Relaxed crystal structures

Y4ZnSe3 (I4/mmm), relaxed in r2SCAN:
{"group": "I4/mmm", "cell": {"a": 5.793, "c": 11.573}, "sites": [["Y", "4c", 0, 0.5, 0], ["Y", "4e", 0, 0, 0.2472], ["Zn", "2a", 0, 0, 0], ["Se", "2b", 0, 0, 0.5], ["Se", "4d", 0, 0.5, 0.25]]}

Hf3ZnO (Pm-3m), relaxed in r2SCAN:
{"group": "Pm-3m", "cell": {"a": 4.365}, "sites": [["Hf", "3c", 0, 0.5, 0.5], ["Zn", "1a", 0, 0, 0], ["O", "1b", 0.5, 0.5, 0.5]]}
